Relaxed structures: amorphous Hf31Al30Si21Y18 oxide

A learned potential made each cell by melting and quenching, and DFT then relaxed it at 0 K.

A cell of the glass, with its volume free (Al11Hf11O65Si8Y7), relaxed in r2SCAN+rVV10:
102
Lattice="10.9002 0 0 0 10.9002 0 0 0 10.9002" pbc="T T T"
O 1.562 8.408 0.242
O 7.748 3.683 0.449
O 7.76 6.321 0.36
O 7.469 1.049 0.611
O 10.266 4.995 0.579
O 5.402 10.145 0.63
O 2.905 5.805 0.73
Si 1.528 9.994 0.677
O 10.88 10.437 0.849
O 9.854 2.03 1.041
O 5.238 4.558 1.012
O 8.156 9.575 1.133
O 1.871 3.202 1.204
Hf 0.913 6.624 1.234
Si 9.007 5.817 1.275
O 9.876 7.261 1.524
Si 4.295 5.673 1.676
Al 6.646 10.621 1.77
O 5.068 7.025 1.992
O 2.189 10.432 2.086
Al 8.949 8.578 2.375
Y 8.074 2.609 2.542
O 8.668 4.952 2.604
Y 0.51 1.303 2.682
Al 2.199 3.973 2.734
O 1.115 5.358 2.799
O 1.553 7.818 2.755
O 6.67 0.998 2.976
O 7.85 7.347 3.03
O 3.553 5.148 3.09
O 6.146 9.4 3.079
Al 6.076 7.687 3.246
O 9.704 9.54 3.581
Al 2.322 6.494 3.707
O 9.864 2.301 3.845
O 2.102 2.63 3.788
Hf 2.307 9.515 3.933
O 7.042 3.841 4.321
O 3.484 7.737 4.346
Hf 8.033 5.722 4.396
O 1.242 0.253 4.453
O 6.214 6.694 4.722
O 3.737 10.648 4.734
Y 6.029 10.749 4.787
O 4.879 2.048 5.016
O 10.046 4.789 5.112
O 9.85 7.233 5.131
Al 9.364 8.98 5.191
Hf 2.727 1.495 5.303
Si 6.352 2.693 5.31
O 1.569 6.138 5.277
O 7.44 1.48 5.416
Al 10.082 3.024 5.433
O 7.664 8.992 5.636
Si 10.876 6.078 5.696
O 1.557 8.877 5.841
O 0.546 2.406 6.296
Y 3.193 7.448 6.423
O 7.814 5.753 6.473
O 10.106 9.982 6.501
O 4.957 8.957 6.601
Hf 6.668 7.528 6.662
O 8.971 2.947 6.827
O 6.18 3.367 6.795
O 2.899 2.626 6.954
Si 0.754 9.724 6.993
O 6.485 0.037 7.217
O 1.567 0.194 7.25
O 0.116 6.112 7.292
Y 8.515 0.686 7.431
O 4.988 6.366 7.39
Si 5.192 10.153 7.699
Hf 7.785 4.226 7.75
O 4.123 0.418 8.072
Hf 1.25 1.965 8.111
Y 4.582 2.853 8.246
O 0.806 8.829 8.337
O 7.477 7.668 8.377
Al 10.756 5.477 8.831
O 3.205 7.429 8.8
Si 4.416 6.303 8.921
O 3.678 4.847 9.084
O 9.151 4.883 9.098
O 8.181 2.212 9.224
O 0.599 3.86 9.215
O 5.26 9.447 9.161
O 6.381 4.099 9.296
O 8.418 10.211 9.285
O 10.534 1.409 9.371
Al 1.662 7.881 9.458
O 2.725 2.39 9.557
O 0.929 6.331 9.936
O 5.281 1.828 10.127
O 5.496 6.561 10.079
Hf 4.297 0.106 10.179
Y 6.965 8.471 10.228
Hf 9.711 3.201 10.315
Al 6.886 2.395 10.429
Hf 2.274 4.101 10.385
O 2.349 10.679 10.387
Hf 9.207 0.223 10.785
Al 6.507 5.119 10.777

A cell of the glass, with its volume free (Al11Hf12O65Si7Y7), relaxed in r2SCAN+rVV10:
102
Lattice="10.8359 0 0 0 10.8359 0 0 0 10.8359" pbc="T T T"
O 8.363 3.576 0.012
Hf 4.328 10.321 0.11
Hf 6.203 2.198 0.202
Al 5.722 5.551 0.22
O 9.356 7.943 0.183
O 3.239 8.626 0.153
O 7.36 6.075 0.352
O 3.177 3.457 0.611
O 1.233 7.15 0.639
Y 1.163 4.441 0.932
O 9.882 5.372 1.126
Al 1.768 9.028 1.145
O 4.839 1.183 1.244
O 8.091 10.48 1.162
Y 6.998 8.414 1.449
Hf 2.896 1.746 1.742
O 5.061 5.972 1.754
Hf 10.342 7.319 1.873
O 5.196 9.585 1.929
O 2.684 10.427 1.912
O 7.054 2.071 2.14
O 1.128 2.576 2.256
Al 8.088 0.65 2.647
O 4.996 3.584 2.741
O 8.785 8.253 2.725
O 0.935 8.628 2.705
O 2.649 5.043 2.758
Si 4.274 5.074 2.837
O 9.565 1.316 3.025
Si 6.432 3.035 3.356
O 7.462 4.283 3.48
Hf 4.031 10.132 3.484
Al 0.024 2.201 3.625
O 10.517 6.225 3.606
O 3.386 1.331 3.747
O 6.453 7.775 3.716
O 7.383 10.483 3.894
O 3.772 8.154 3.99
O 10.573 3.801 4.305
O 4.66 5.712 4.294
Si 5.094 7.291 4.436
Hf 9.004 5.016 4.45
Al 1.025 8.929 4.45
O 6.215 2.128 4.639
Y 1.458 5.266 4.701
Hf 8.282 8.611 4.663
O 10.221 9.294 4.938
O 2.257 10.107 5.017
O 0.612 1.342 5.053
O 4.975 10.167 5.26
O 8.444 6.726 5.389
Hf 6.609 0.417 5.694
Hf 2.536 1.584 5.658
O 1.487 7.644 5.662
O 2.314 3.525 5.763
O 5.196 7.525 6.038
O 8.407 1.556 6.065
O 8.491 4.247 6.302
O 7.982 9.795 6.279
Y 10.067 0.132 6.358
Y 3.42 8.92 6.507
O 4.298 1.377 6.826
O 0.481 5.424 6.764
Si 8.249 2.821 7.054
Al 0.479 7.138 7.051
Y 8.247 6.179 7.56
O 9.766 7.764 7.616
O 1.587 1.558 7.672
O 6.758 2.724 7.687
O 6.056 5.328 7.691
Al 5.324 6.888 7.679
O 6.11 10.652 7.741
Y 1.406 3.774 7.925
O 9.435 2.625 8.148
O 3.711 7.376 8.081
Si 4.679 0.555 8.159
Al 5.482 3.778 8.155
O 6.755 7.742 8.243
O 0.049 10.294 8.259
O 3.749 3.714 8.357
O 3.626 10.2 8.495
O 1.207 7.699 8.567
Al 6.882 9.391 8.733
O 9.259 5.451 9.333
Hf 10.365 8.632 9.411
O 8.514 9.802 9.361
Hf 1.03 0.759 9.519
O 4.993 1.28 9.583
O 2.002 5.12 9.763
Hf 2.648 7.102 9.819
Al 9.54 2.633 9.892
O 7.575 1.282 10.011
O 0.491 2.903 9.973
Al 3.624 4.309 9.992
O 4.361 5.989 10.096
O 5.621 3.936 10.198
O 6.028 9.427 10.289
Si 8.546 0.11 10.521
O 9.939 0.95 10.474
O 2.616 0.882 10.677
O 0.771 9.727 10.658
Si 8.722 5.201 10.818

A cell of the glass, with its volume free (Al10Hf11O62Si8Y6), relaxed in r2SCAN+rVV10:
97
Lattice="10.7762 0 0 0 10.7762 0 0 0 10.7762" pbc="T T T"
Hf 7.389 0.855 0.166
O 9.241 4.418 0.184
Y 3.346 3.885 0.291
O 4.897 5.746 0.514
Al 6.541 6.402 0.502
O 6.296 8.159 0.502
O 2.972 10.157 0.463
Hf 9.921 8.751 0.605
O 5.635 10.622 0.638
O 9.834 6.674 0.841
O 1.027 2.877 0.936
O 9.209 1.566 0.983
O 1.144 8.241 1.044
Al 0.909 6.45 1.055
O 2.55 5.851 1.274
O 8.354 9.94 1.27
O 3.426 1.863 1.378
Al 8.923 5.32 1.662
Si 4.038 6.291 1.807
Al 5.596 9.208 1.791
O 7.343 5.858 1.908
Si 1.941 2.071 2.016
O 6.924 1.528 2.176
O 4.238 7.883 2.188
Y 2.567 9.495 2.441
O 1.431 0.662 2.665
O 9.541 8.387 2.708
Hf 8.8 2.15 2.816
O 9.38 4.116 2.877
O 0.407 6.083 2.867
Si 8.443 9.577 2.859
O 4.351 5.32 3.011
O 2.168 3.251 3.12
O 4.623 10.261 3.076
O 6.926 9.179 3.28
O 9.189 0.075 3.592
Hf 5.619 1.218 3.732
Hf 0.516 4.134 3.704
O 10.587 2.184 3.877
Al 10.759 7.65 3.859
O 0.808 9.353 3.922
Al 0.208 0.364 4.008
O 4.594 2.715 4.277
Al 4.131 4.393 4.44
O 7.529 2.245 4.482
O 2.496 4.817 5.047
O 1.417 7.237 4.973
O 9.488 7.544 5.085
Y 5.603 8.857 5.229
O 5.86 0.216 5.452
O 5.258 5.251 5.509
O 0.105 4.98 5.576
O 0.546 0.407 5.768
Si 1.537 5.848 5.808
Si 7.935 2.742 5.945
O 3.681 9.655 5.916
O 7.894 4.452 6.003
Y 1.652 9.199 6.062
O 9.556 2.772 6.267
O 7.091 6.941 6.27
Si 8.696 7.471 6.449
Si 6.512 5.362 6.458
Al 0.193 1.771 6.826
Al 9.645 4.602 6.825
O 7.014 2.104 7.048
O 1.569 2.78 7.18
O 8.62 8.905 7.185
Hf 4.829 0.161 7.292
O 1.716 6.298 7.298
O 9.312 6.305 7.406
O 5.782 9.187 7.44
O 4.223 2.358 7.58
O 6.24 4.782 7.927
O 0.843 9.12 8.017
Si 2.809 2.924 8.201
O 10.295 1.135 8.3
O 9.984 4.207 8.482
Hf 9.844 9.981 8.518
Hf 6.16 2.909 8.715
O 3.347 10.473 8.693
O 3.002 4.466 8.85
Al 2.189 6.062 8.931
O 5.741 0.773 9.028
Y 6.983 8.512 9.153
O 2.959 7.527 9.442
O 2.554 2.137 9.615
Hf 9.476 5.901 9.582
O 9.405 8.088 9.566
O 8.137 10.346 9.556
O 7.783 2.436 9.747
Hf 2.064 9.22 9.707
O 7.468 6.349 9.771
Y 10.174 2.637 10.096
O 0.825 5.921 10.056
O 0.166 10.106 10.302
Hf 4.107 0.841 10.384
O 5.085 2.783 10.418

A cell of the glass, with its volume free (Al12Hf11O65Si8Y6), relaxed in r2SCAN+rVV10:
102
Lattice="10.768 0 0 0 10.768 0 0 0 10.768" pbc="T T T"
Hf 4.701 9.574 0.002
O 4.055 5.033 0.069
Al 7.177 6.979 0.064
Si 4.404 1.719 0.294
O 8.764 7.821 0.539
Al 7.647 9.855 0.613
Y 0.526 3.342 0.726
Hf 2.64 6.385 0.659
O 5.561 2.733 0.854
O 0.646 7.358 0.989
Al 7.717 2.921 1.09
O 1.123 0.956 1.209
O 6.436 5.953 1.22
O 3.933 8.108 1.206
O 3.982 0.579 1.385
O 9.297 3.785 1.41
O 6.149 10.39 1.384
Hf 5.181 4.586 1.879
O 1.324 5.277 1.916
O 8.128 1.54 2.163
O 8.692 9.81 2.174
O 3.68 5.937 2.421
O 9.324 6.144 2.499
O 7.048 3.776 2.584
Al 5.147 0.194 2.703
Al 0.27 6.525 2.674
Si 1.154 1.224 2.81
O 1.097 2.847 2.819
Si 8.946 0.427 3.029
Al 8.674 4.564 2.979
O 6.675 8.025 2.958
Hf 4.777 7.569 3.166
Hf 8.576 7.941 3.156
O 10.502 0.617 3.302
O 4.094 3.499 3.347
O 10.758 8.122 3.419
O 2.345 0.73 3.743
O 5.804 1.47 3.698
Y 2.197 4.458 3.766
O 4.698 9.668 3.821
Al 7.464 2.335 3.897
O 5.532 5.781 4.087
O 9.021 3.249 4.193
O 8.148 0.615 4.445
O 0.518 5.894 4.449
Al 4.891 2.645 4.617
O 8.079 5.534 4.568
O 3.461 7.399 4.697
O 8.822 8.554 5.019
O 6.406 3.487 5.126
Si 6.601 5.17 5.128
Hf 0.028 7.85 5.423
Al 4.805 9.761 5.6
O 0.413 10.097 5.687
Y 2.079 0.923 5.814
O 1.2 3.134 5.775
Y 9.828 4.463 5.907
O 2.911 5.043 5.947
O 4.011 2.154 6.032
O 5.936 8.475 6.041
Si 3.078 6.695 6.071
Y 7.722 10.013 6.235
O 5.798 0.239 6.438
O 3.343 10.064 6.474
O 9.663 6.55 6.588
O 1.717 7.447 6.563
O 6.488 5.549 6.741
Si 1.96 4.033 6.897
Si 10.673 10.285 7.212
O 4.055 6.909 7.321
O 9.34 0.415 7.429
O 0.827 5.007 7.529
O 10.44 8.743 7.582
O 8.82 3.737 7.725
Hf 5.092 1.643 7.766
Hf 5.983 7.478 7.781
O 6.971 2.062 7.871
O 7.803 8.41 7.917
O 1.175 0.118 8.035
Al 9.266 7.499 7.963
O 2.67 3.229 8.07
Y 2.739 8.803 8.182
Hf 7.007 4.215 8.453
O 5.052 3.574 8.696
O 4.828 8.777 8.87
Hf 8.742 1.724 9.005
Al 0.986 5.947 8.984
O 7.034 6.153 9.242
O 10.204 6.845 9.403
O 2.168 7.134 9.509
Al 3.385 3.905 9.585
O 4.901 0.855 9.715
O 10.61 1.913 9.784
O 7.753 3.203 10.115
O 1.642 4.761 10.111
O 2.737 9.991 10.075
Hf 1.03 0.213 10.171
O 8.187 0.3 10.223
O 10.624 9.408 10.28
O 3.049 2.507 10.64
O 6.562 8.599 10.631
Si 10.296 7.901 10.74

A cell of the glass, with its volume free (Al11Hf11O63Si7Y7), relaxed in r2SCAN+rVV10:
99
Lattice="10.642 0 0 0 10.642 0 0 0 10.642" pbc="T T T"
O 2.226 9.338 0.036
O 2.383 2.975 0.056
O 7.954 7.621 0.077
Y 9.458 1.546 0.236
Al 0.996 8.073 0.331
O 5.451 8.69 0.307
O 3.904 1.033 0.502
O 7.779 3.161 0.544
O 6.077 5.95 0.559
O 4.913 3.606 1.058
Si 10.393 5.109 1.116
Al 6.52 7.589 1.082
O 10.34 3.461 1.259
O 1.46 5.101 1.261
O 0.839 1.058 1.399
O 6.449 0.157 1.532
Si 5.231 5.113 1.676
Hf 5.17 1.731 1.92
O 0.847 7.474 1.984
Hf 1.732 3.059 2.113
O 3.983 6.023 2.187
O 9.384 5.562 2.278
O 8.912 1.417 2.456
Al 7.661 0.157 2.845
O 6.781 7.66 2.773
O 3.513 2.151 2.9
O 6.224 4.729 2.922
O 9.123 9.609 2.883
Y 8.33 3.591 2.953
Hf 2.112 6.38 3.119
Hf 0.014 0.287 3.215
O 4.302 9.439 3.278
O 1.597 9.804 3.406
O 6.508 1.787 3.508
Y 9.386 7.442 3.491
O 2.198 4.408 3.584
O 0.978 2.1 3.722
Al 5.75 8.626 3.791
Si 2.961 9.468 4.19
O 6.868 9.937 4.211
O 0.599 6.613 4.545
O 9.872 3.585 4.609
O 2.768 7.842 4.586
O 8.202 6.093 4.703
Hf 6.277 5.544 4.857
Y 3.37 2.838 4.964
O 10.156 0.819 5.112
O 7.272 3.639 5.145
O 5.458 7.456 5.146
Si 0.113 2.353 5.23
Al 6.53 2.07 5.29
O 3.138 10.517 5.417
O 4.597 4.539 5.523
O 8.736 8.824 5.938
Al 7.394 9.96 5.869
O 5.015 1.671 6.088
O 1.562 2.579 6.064
O 7.651 1.048 6.22
Y 8.961 4.776 6.263
Hf 1.541 7.194 6.273
O 5.908 9.546 6.684
Al 5.03 8.009 6.782
O 6.613 5.498 6.893
O 10.071 2.647 6.95
O 3.017 6.123 7.03
O 0.567 8.727 7.047
O 0.07 6.061 7.129
Hf 4.177 0.083 7.2
O 3.483 8.734 7.308
Si 9.655 9.024 7.271
Al 8.908 1.407 7.428
Hf 4.558 5.052 7.537
O 3.479 3.315 7.86
O 9.458 10.495 7.857
Hf 1.418 2.644 8.085
O 5.293 7.028 8.256
O 2.838 1.097 8.543
O 8.793 4.87 8.477
O 8.908 8.094 8.475
Al 10.374 5.528 8.757
O 8.251 2.119 8.896
O 1.074 4.41 8.994
O 4.926 10.176 9.016
O 6.094 3.922 9.057
Y 7.184 6.085 9.1
O 0.452 1.478 9.408
Y 3.827 8.2 9.547
O 3.844 4.989 9.675
Si 7.09 2.826 9.761
Hf 4.193 2.884 9.782
O 1.928 6.93 9.955
Si 8.763 8.827 9.984
O 5.955 1.672 10.081
O 7.868 10.176 10.096
Al 2.19 5.188 10.18
O 10.141 5.986 10.44
Al 6.048 10.35 10.41
Hf 2.059 0.62 10.47
O 10.236 9.074 10.568

A cell of the glass, with its volume free (Al10Hf11O62Si8Y6), relaxed in r2SCAN+rVV10:
97
Lattice="10.6755 0 0 0 10.6755 0 0 0 10.6755" pbc="T T T"
O 0.507 1.819 0.186
O 5.397 6.708 0.251
Si 9.174 5.573 0.38
O 8.66 4.05 0.502
O 10.041 8.245 0.591
O 4.432 9.054 0.686
Y 0.025 10.352 0.79
Y 5.698 4.311 0.881
O 1.365 6.696 0.949
O 3.162 0.483 0.966
Si 7.047 1.188 1.248
O 8.678 1.007 1.325
Si 5.064 7.692 1.492
Hf 2.245 2.252 1.561
Hf 9.786 2.746 1.633
O 3.73 3.621 1.804
O 6.788 2.66 1.855
O 1.014 3.886 1.874
Hf 2.549 5.365 1.882
O 9.563 6.099 1.88
Al 4.41 10.394 1.904
Al 0.193 7.503 2.112
O 5.995 0.305 2.174
O 3.804 7.078 2.336
O 6.307 8.329 2.339
O 1.332 8.971 2.354
O 0.373 1.181 2.473
O 6.187 5.568 2.486
Y 7.858 6.928 3.148
O 9.093 3.094 3.415
O 9.754 8.258 3.35
O 1.476 6.505 3.485
O 4.208 9.657 3.45
O 2.589 1.709 3.563
Hf 2.6 8.473 3.788
O 7.773 0.378 3.909
O 5.584 3.321 4.143
Hf 7.308 2.254 4.185
O 3.397 4.914 4.232
Hf 6.239 9.837 4.171
Hf 0.837 0.736 4.368
Hf 5.749 5.281 4.513
O 7.79 5.327 4.646
O 5.61 7.268 4.8
O 7.789 8.59 4.843
Si 2.12 5.757 4.855
Si 9.437 8.768 4.876
O 1.912 9.87 4.895
Y 3.768 2.639 5.032
O 5.649 1.068 5.134
Y 9.701 4.132 5.324
O 9.947 10.249 5.298
O 0.274 2.09 5.639
O 1.102 4.813 5.574
O 2.744 7.106 5.578
O 8.233 2.541 5.915
O 9.954 7.602 5.855
O 5.683 9.488 6.181
Al 6.107 7.804 6.382
O 5.58 4.903 6.488
O 3.418 1.032 6.586
Y 9.445 1.112 7.036
Hf 5.502 0.644 7.095
O 9.501 5.212 7.329
Al 9.211 6.935 7.257
Al 3.11 7.583 7.283
O 2.507 9.194 7.334
O 7.45 7.194 7.389
Si 2.671 0.06 7.664
O 5.698 2.537 7.666
O 4.872 7.423 7.732
O 7.402 0.311 7.751
Si 5.399 4.095 7.855
O 3.797 4.196 8.139
O 1.32 0.783 8.204
O 2.16 6.712 8.434
O 9.995 2.634 8.557
Al 10.306 4.372 8.592
O 1.348 3.977 8.681
O 9.913 7.768 8.652
O 3.942 10.667 8.803
O 6.132 4.815 9.149
Hf 6.298 6.903 9.149
Al 1.009 2.2 9.204
Si 2.812 4.121 9.404
Al 7.514 10.504 9.413
O 7.078 8.776 9.634
Hf 0.968 7.403 9.768
O 9.197 10.167 9.755
O 10.403 5.502 9.978
Al 8.839 8.361 9.957
O 2.722 2.614 10.074
O 1.711 9.263 10.149
Al 3.291 9.964 10.295
O 6.584 0.904 10.407
O 8.097 6.6 10.353
O 3.178 5.162 10.57
